Relaxed surfaces of IrSi (Pnma)

Miller indices refer to the conventional cell with roughly a = 5.6 Å, b = 3.2 Å, c = 6.3 Å. A slab's termination, or an adsorbate's site, needn't be the most stable one. Unless it was free, the lattice is the bulk crystal's, which may come from another functional.

A (011) slab (16 Ir and 16 Si atoms), relaxed in r2SCAN:
32
Lattice="5.5415 0 0 0 7.0644 0 0 0 24.7842" pbc="T T F"
Si 3.778 0.725 7.459
Si 4.534 4.257 7.459
Ir 0.033 2.225 8.036
Ir 2.737 5.757 8.036
Ir 2.845 2.75 8.299
Ir 5.467 6.282 8.299
Si 1.705 0.701 8.916
Si 1.066 4.233 8.916
Si 4.535 2.729 10.082
Si 3.778 6.261 10.082
Ir 0.005 0.691 10.918
Ir 2.766 4.223 10.918
Ir 2.779 1.202 11.07
Ir 5.533 4.734 11.07
Si 1.019 2.701 11.829
Si 1.751 6.234 11.829
Si 4.522 1.372 12.955
Si 3.79 4.904 12.955
Ir 2.763 2.871 13.715
Ir 0.008 6.404 13.715
Ir 5.537 3.382 13.866
Ir 2.775 6.914 13.866
Si 1.007 1.345 14.702
Si 1.764 4.877 14.702
Si 3.837 3.372 15.869
Si 4.476 6.904 15.869
Ir 2.696 1.323 16.485
Ir 0.074 4.855 16.485
Ir 5.508 1.848 16.748
Ir 2.804 5.381 16.748
Si 1.763 3.348 17.326
Si 1.008 6.881 17.326

A (001) slab (24 Ir and 24 Si atoms), relaxed in r2SCAN:
48
Lattice="6.4244 0 0 3.1356 5.6072 0 0 0 32.3461" pbc="T T F"
Si 5.566 4.196 7.289
Si 1.173 1.621 7.567
Ir 5.254 1.994 8.131
Ir 3.491 5 8.13
Ir 2.941 0.529 8.584
Ir 7.508 3.696 8.589
Si 3.453 2.958 9.378
Si 5.123 0.169 9.609
Si 6.08 2.629 10.277
Si 4.45 5.413 10.272
Ir 1.979 2.092 11.089
Ir 6.746 4.892 11.235
Ir 6.022 0.693 11.739
Ir 4.355 3.491 11.69
Si 3.657 1.219 12.623
Si 8.457 3.985 12.621
Si 1.108 1.581 13.416
Si 5.871 4.379 13.433
Ir 5.189 2.091 14.297
Ir 3.543 4.898 14.298
Ir 2.794 0.702 14.86
Ir 7.584 3.484 14.851
Si 5.143 0.181 15.748
Si 3.505 2.991 15.75
Si 6.053 2.599 16.544
Si 4.416 5.409 16.546
Ir 1.975 2.106 17.443
Ir 6.765 4.888 17.434
Ir 6.015 0.693 17.996
Ir 4.369 3.499 17.997
Si 3.687 1.211 18.862
Si 8.451 4.009 18.878
Si 1.101 1.606 19.673
Si 5.902 4.371 19.672
Ir 5.204 2.099 20.604
Ir 3.536 4.897 20.556
Ir 2.813 0.698 21.059
Ir 7.58 3.499 21.205
Si 5.109 0.178 22.022
Si 3.478 2.962 22.018
Si 4.436 5.421 22.685
Si 6.106 2.632 22.916
Ir 2.051 1.895 23.705
Ir 6.617 5.062 23.71
Ir 6.068 0.59 24.164
Ir 4.304 3.597 24.163
Si 8.385 3.969 24.727
Si 3.992 1.394 25.005

A (010) slab (16 Ir and 16 Si atoms), relaxed in r2SCAN:
32
Lattice="5.5415 0 0 0 6.2723 0 0 0 25.696" pbc="T T F"
Si 1.728 0.251 7.243
Si 4.499 2.885 7.243
Ir 2.677 4.419 7.383
Ir 5.448 4.989 7.383
Ir 5.522 1.328 8.656
Ir 2.752 1.809 8.656
Si 1.001 3.516 8.797
Si 3.772 5.892 8.797
Si 1.753 0.431 10.415
Si 4.524 2.705 10.415
Ir 2.759 4.396 10.428
Ir 5.53 5.012 10.428
Si 0.999 3.516 12.014
Si 3.77 5.893 12.014
Ir 5.535 1.294 12.079
Ir 2.764 1.843 12.079
Ir 2.777 4.43 13.617
Ir 0.007 4.979 13.617
Si 1.771 0.38 13.682
Si 4.542 2.756 13.682
Ir 0.012 1.26 15.268
Ir 2.783 1.876 15.268
Si 1.018 3.567 15.281
Si 3.789 5.841 15.281
Si 1.77 0.38 16.899
Si 4.54 2.756 16.899
Ir 2.79 4.464 17.04
Ir 0.019 4.945 17.04
Ir 0.094 1.283 18.313
Ir 2.864 1.853 18.313
Si 1.043 3.387 18.453
Si 3.813 6.021 18.453

A (111) slab (20 Ir and 20 Si atoms), relaxed in r2SCAN with the first 15 atoms held:
40
Lattice="6.4244 0 0 1.6444 6.8703 0 0 0 26.2863" pbc="T T F"
Ir 6.019 0.888 11.225
Ir 6.83 4.838 11.448
Si 4.49 5.444 12.279
Ir 2.795 3.754 12.499
Si 4.324 1.852 12.631
Si 6.88 2.731 12.602
Ir 1.985 0.828 12.734
Si 1.934 6.009 12.953
Ir 6.019 6.614 13.785
Ir 5.185 3.694 14.007
Si 2.846 4.3 14.839
Ir 1.151 2.61 15.058
Si 2.68 0.708 15.19
Si 5.236 1.586 15.161
Ir 1.985 6.554 15.293
Si 5.992 0.975 7.314
Ir 6.114 6.119 7.41
Si 3.989 5.145 7.519
Si 1.041 4.125 7.713
Si 3.481 1.463 7.766
Ir 5.261 3.164 7.791
Ir 1.273 1.963 8.653
Ir 2.172 5.956 8.671
Si 6.094 6.593 9.72
Si 2.129 3.924 10.046
Ir 4.408 4.911 10
Ir 3.66 2.01 10.143
Si 5.937 3.017 10.111
Si 1.939 0.295 10.379
Si 6.72 4.878 15.502
Ir 4.4 5.488 16.342
Ir 3.543 2.567 16.495
Si 1.223 3.192 17.423
Ir 5.912 1.468 17.505
Si 3.721 0.43 17.701
Ir 6.84 5.415 17.771
Si 2.66 6.492 17.855
Si 5.194 3.687 18.151
Ir 2.981 4.32 18.523
Ir 2.038 1.503 18.801
